Relaxed crystal structures

Mg2Tc(BF4)6 (R-3), relaxed in r2SCAN+rVV10:
{"group": "R-3", "cell": {"a": 9.162, "c": 15.848}, "sites": [["Tc", "3a", 0, 0, 0], ["Mg", "6c", 0, 0, 0.3393], ["B", "18f", 0.3623, 0.0063, 0.1032], ["F", "18f", 0.3627, 0.0186, 0.1882], ["F", "18f", 0.2241, 0.0092, 0.0664], ["F", "18f", 0.1662, -0.02, 0.4116], ["F", "18f", 0.1898, 0.0336, 0.7348]]}

Mg2Tc(BF4)6 (P-1), relaxed in r2SCAN+rVV10:
{"group": "P-1", "cell": {"a": 7.331, "b": 7.409, "c": 7.564, "alpha": 76.42, "beta": 73.34, "gamma": 75.63}, "sites": [["Mg", "2i", 0.3422, 0.3338, 0.3368], ["Tc", "1a", 0, 0, 0], ["B", "2i", 0.0821, 0.4694, 0.754], ["B", "2i", 0.2661, 0.9033, 0.5355], ["B", "2i", 0.4449, 0.7552, 0.1039], ["F", "2i", 0.0313, 0.3047, 0.8767], ["F", "2i", 0.0966, 0.4023, 0.257], ["F", "2i", 0.1323, 0.8311, 0.4986], ["F", "2i", 0.1755, 0.4192, 0.5746], ["F", "2i", 0.1954, 0.5473, 0.8156], ["F", "2i", 0.2047, 0.9641, 0.7104], ["F", "2i", 0.2696, 0.8895, 0.1144], ["F", "2i", 0.3131, 0.0634, 0.3976], ["F", "2i", 0.4005, 0.5909, 0.2361], ["F", "2i", 0.4179, 0.1772, 0.8589], ["F", "2i", 0.4407, 0.7652, 0.538], ["F", "2i", 0.4964, 0.2909, 0.0791]]}
